Relaxed crystal structures

Fe3Co4Al (Im-3m), relaxed in PBE:
{"group": "Im-3m", "cell": {"a": 5.699}, "sites": [["Al", "2a", 0, 0, 0], ["Fe", "6b", 0, 0.5, 0.5], ["Co", "8c", 0.25, 0.25, 0.25]]}

FeCo2Pt (P4/mmm), relaxed in PBE:
{"group": "P4/mmm", "cell": {"a": 3.685, "c": 3.683}, "sites": [["Pt", "1a", 0, 0, 0], ["Fe", "1c", 0.5, 0.5, 0], ["Co", "2e", 0, 0.5, 0.5]]}
